Relaxed point defects in Ag2CdSiTeSe3 (Cm)

Each is one defect in a periodic cell, named by the atoms that it adds and removes. Nearby atoms may have rearranged, and its site needn't be the most stable one. Unless it was free, the lattice is the bulk crystal's, which may come from another functional.

One interstitial Ga atom (Ag12Cd6GaSe18Si6Te6, charge +3), relaxed in r2SCAN+rVV10:
49
Lattice="8.3615 -4.1361 -6.0269 4.3177 -8.2721 6.0963 -4.3177 -8.2721 -6.0963" pbc="T T T"
Cd 6.044 -12.351 -9.131
Se 4.216 -8.19 -7.86
Te 3.735 -12.451 -7.547
Ag -0.144 -10.599 -6.34
Ag 4.363 -14.731 -6.152
Ag 4.123 -10.133 -6.171
Ag 4.272 -6.419 -5.962
Se 2.17 -14.863 -4.681
Se 6.38 -14.246 -4.614
Se 2.026 -6.346 -4.593
Se 6.395 -5.804 -4.647
Se 6.311 -18.807 -4.47
Se -1.973 -10.544 -4.472
Se -2.252 -5.939 -4.51
Se 6.216 -10.521 -4.446
Se 1.984 -10.07 -4.43
Si 6.313 -12.519 -3.176
Ga 4.084 -10.334 -3.199
Si 1.826 -8.078 -3.159
Cd 6.265 -16.505 -3.138
Si 10.386 -16.512 -3.083
Cd 1.75 -12.841 -3.122
Cd 6.476 -7.918 -3.149
Cd 1.87 -4.095 -3.094
Si 6.166 -4.092 -3.128
Se 4.295 -12.415 -1.945
Se 4.274 -4.322 -1.868
Se 8.621 -8.383 -1.768
Se 0.05 -8.153 -1.782
Te 3.943 -16.483 -1.586
Te 3.961 -8.23 -1.643
Te 8.124 -12.461 -1.486
Te -0.382 -12.429 -1.473
Te -0.405 -3.909 -1.493
Ag 0.184 -10.12 -0.115
Ag 0.181 -6.145 -0.134
Ag 0.059 -14.741 -0.001
Ag 4.16 -14.353 0.112
Ag 4.31 -10.504 0.124
Ag 8.608 -10.254 0.07
Ag 0.37 -1.672 0.102
Ag 4.334 -5.869 0.209
Se 2.128 -10.58 1.515
Se 6.439 -10.16 1.527
Se 2.118 -6.015 1.546
Si 6.295 -8.34 2.901
Si 2.085 -4.156 2.902
Cd 2.098 -8.332 2.961
Se 4.458 -8.259 4.215

One interstitial Ga atom (Ag12Cd6GaSe18Si6Te6, charge +1), loosely relaxed in r2SCAN+rVV10:
49
Lattice="8.3615 -4.1361 -6.0269 4.3177 -8.2721 6.0963 -4.3177 -8.2721 -6.0963" pbc="T T T"
Si 1.945 -12.245 -9.091
Se 4.237 -8.258 -7.989
Te 3.891 -12.378 -7.509
Ag 8.233 -10.399 -6.058
Ag 4.312 -6.372 -6.053
Ag 8.261 -6.15 -6.101
Ag 4.212 -14.668 -5.97
Ag 4.232 -10.111 -6.024
Ag -0.069 -10.488 -5.904
Ga 6.201 -8.263 -5.868
Se -2.314 -10.58 -4.577
Se 2.132 -6.482 -4.561
Se -2.215 -6.014 -4.633
Se 6.365 -18.789 -4.475
Se 2.033 -14.74 -4.514
Se 6.347 -14.305 -4.513
Se 2.075 -10.096 -4.5
Se 6.237 -10.688 -4.339
Se 6.281 -5.846 -4.33
Cd 2.358 -4.128 -3.323
Cd -2.22 -8.293 -3.164
Cd 6.057 -16.537 -3.138
Cd 2.027 -12.43 -3.123
Si 1.979 -8.271 -3.119
Si 10.36 -8.269 -3.121
Si 6.207 -12.578 -3.038
Cd 6.25 -8.265 -2.963
Te -0.184 -4.156 -1.878
Se 4.34 -12.528 -1.753
Se 0.102 -8.209 -1.828
Se 8.58 -8.276 -1.7
Se 4.415 -4.061 -1.674
Te -0.345 -12.388 -1.618
Te 3.827 -16.58 -1.484
Te 8.18 -12.416 -1.476
Te 3.885 -8.248 -1.475
Ag 0.064 -14.654 -0.124
Ag 4.337 -10.569 -0.051
Ag 0.098 -10.14 -0.089
Ag 4.337 -14.357 0.105
Ag 8.588 -10.17 0.108
Ag 4.258 -6.003 0.097
Se 2.158 -10.571 1.442
Se 6.369 -10.076 1.517
Se 2.027 -5.935 1.483
Si 2.02 -12.419 2.754
Cd 2.069 -8.252 2.86
Si 6.238 -8.29 2.965
Se 4.359 -8.327 4.255

One interstitial Ga atom (Ag12Cd6GaSe18Si6Te6, charge +2, atomic moments summing to 0.7 μB), relaxed in r2SCAN+rVV10:
49
Lattice="8.3615 -4.1361 -6.0269 4.3177 -8.2721 6.0963 -4.3177 -8.2721 -6.0963" pbc="T T T"
Cd 6.027 -12.367 -9.152
Se 4.232 -8.248 -7.86
Te 3.736 -12.4 -7.545
Ag -0.166 -10.577 -6.276
Ag 4.389 -14.664 -6.127
Ag 4.185 -10.125 -6.044
Ag 4.265 -6.444 -5.985
Se 2.186 -14.802 -4.649
Se 6.416 -14.267 -4.583
Se 2.045 -6.355 -4.569
Se 6.36 -5.858 -4.582
Se 6.286 -18.824 -4.488
Se -2.09 -10.552 -4.497
Se 6.392 -10.545 -4.471
Se 1.875 -10.057 -4.512
Se -2.229 -5.95 -4.534
Cd 1.787 -12.67 -3.17
Si 6.339 -12.505 -3.171
Ga 4.102 -10.329 -3.216
Si 1.808 -8.128 -3.171
Cd 6.254 -16.533 -3.116
Si 10.399 -16.527 -3.095
Si 10.423 -8.281 -3.108
Cd 6.387 -8.006 -3.074
Cd 1.896 -4.078 -3.117
Si 6.157 -4.097 -3.12
Se 4.337 -12.511 -1.922
Se 0.02 -8.196 -1.805
Se 4.272 -4.261 -1.849
Se 8.61 -8.334 -1.735
Te 3.916 -16.499 -1.575
Te 3.885 -8.161 -1.568
Te 8.171 -12.467 -1.485
Te -0.371 -12.416 -1.498
Te -0.383 -3.979 -1.511
Ag 4.326 -10.544 -0.056
Ag 0.224 -10.127 -0.081
Ag 0.187 -6.231 -0.117
Ag 0.053 -14.709 0.006
Ag 0.25 -1.709 0.043
Ag 4.223 -14.346 0.107
Ag 8.554 -10.232 0.066
Ag 4.367 -5.864 0.198
Se 2.202 -10.592 1.512
Se 6.376 -10.124 1.513
Se 2.146 -5.984 1.545
Cd 2.108 -8.318 2.923
Si 6.287 -8.306 2.897
Se 4.447 -8.229 4.214
